Relaxed structures: I4/mmm In(101) on P4/mmm NbRu(110)

6 cells of In(101) on 4 of NbRu(110), with [11-1] along [001]; the film is strained by +2.3% and −0.1% in the plane and −1.7% along its normal. The learned potential PET-MAD placed the film on the substrate, for up to three pairs of terminations. DFT then relaxed up to 6 Å on each side of the interface, with the rest of the substrate held and the rest of the film rigid, and the same atoms of each slab alone.

The interface (In30Nb24Ru24), relaxed in r2SCAN+rVV10:
78
Lattice="3.3987 0 0 0 17.1892 0 0 0 38.4" pbc="T T F"
Nb 3.311 2.149 7.32
Nb 3.311 6.446 7.32
Nb 3.311 10.743 7.32
Nb 3.311 15.041 7.32
Ru 1.794 4.287 7.503
Ru 1.794 8.584 7.503
Ru 1.794 12.882 7.503
Ru 1.794 17.179 7.503
Ru 1.672 2.143 9.543
Nb 0.021 4.295 9.481
Ru 1.672 6.44 9.543
Nb 0.021 8.592 9.481
Ru 1.672 10.737 9.543
Nb 0.021 12.889 9.481
Ru 1.672 15.034 9.543
Nb 0.021 17.186 9.481
Nb 3.389 2.148 11.692
Ru 1.712 4.295 11.698
Nb 3.389 6.445 11.692
Ru 1.712 8.593 11.698
Nb 3.389 10.742 11.692
Ru 1.712 12.89 11.698
Nb 3.389 15.04 11.692
Ru 1.712 17.187 11.698
Ru 1.688 6.442 13.838
Ru 1.716 15.037 13.838
Nb 0.009 0.015 13.858
Ru 1.703 2.144 13.855
Nb 3.39 4.275 13.857
Nb 3.388 8.609 13.859
Ru 1.698 10.738 13.854
Nb 0.007 12.869 13.857
Nb 0.006 2.142 16.011
Ru 1.682 4.29 16.009
Nb 3.36 6.438 15.962
Ru 1.676 8.588 16.011
Nb 3.394 10.735 16.01
Ru 1.719 12.883 16.008
Nb 0.04 15.033 15.959
Ru 1.73 17.184 16.011
Ru 1.608 6.441 18.037
Ru 1.786 15.036 18.037
Ru 1.713 2.137 18.116
Ru 1.685 10.727 18.114
Nb 3.354 4.286 18.191
Nb 3.336 8.58 18.192
Nb 0.039 12.882 18.185
Nb 0.053 17.174 18.188
In 3.282 6.427 20.355
In 0.113 15.021 20.352
In 1.743 12.275 20.548
In 1.74 0.598 20.561
In 1.653 3.678 20.559
In 1.65 9.199 20.568
In 2.581 6.051 23.216
In 0.727 14.652 23.226
In 2.501 0.318 23.341
In 0.832 3.178 23.304
In 0.803 8.907 23.33
In 2.471 11.774 23.312
In 2.502 2.366 25.817
In 0.802 5.231 25.817
In 2.502 8.096 25.817
In 0.802 10.961 25.817
In 2.502 13.826 25.817
In 0.802 16.691 25.817
In 0.825 1.42 28.396
In 2.524 4.285 28.396
In 0.825 7.149 28.396
In 2.524 10.014 28.396
In 0.825 12.879 28.396
In 2.524 15.744 28.396
In 2.545 0.488 31.076
In 0.846 3.353 31.076
In 2.545 6.218 31.076
In 0.846 9.083 31.076
In 2.545 11.948 31.076
In 0.846 14.813 31.076

The strained slab of I4/mmm In(101) alone (In30), relaxed in r2SCAN+rVV10:
30
Lattice="3.3987 0 0 0 17.1892 0 0 0 24" pbc="T T F"
In 0.793 1.281 6.755
In 2.492 4.146 6.755
In 0.793 7.011 6.755
In 2.492 9.875 6.755
In 0.793 12.74 6.755
In 2.492 15.605 6.755
In 2.508 0.346 9.418
In 0.808 3.211 9.418
In 2.508 6.076 9.418
In 0.808 8.94 9.418
In 2.508 11.805 9.418
In 0.808 14.67 9.418
In 2.526 2.274 11.986
In 0.826 5.139 11.986
In 2.526 8.004 11.986
In 0.826 10.869 11.986
In 2.526 13.734 11.986
In 0.826 16.599 11.986
In 0.849 1.327 14.565
In 2.548 4.192 14.565
In 0.849 7.057 14.565
In 2.548 9.922 14.565
In 0.849 12.787 14.565
In 2.548 15.652 14.565
In 2.569 0.396 17.245
In 0.87 3.261 17.245
In 2.569 6.126 17.245
In 0.87 8.991 17.245
In 2.569 11.855 17.245
In 0.87 14.72 17.245
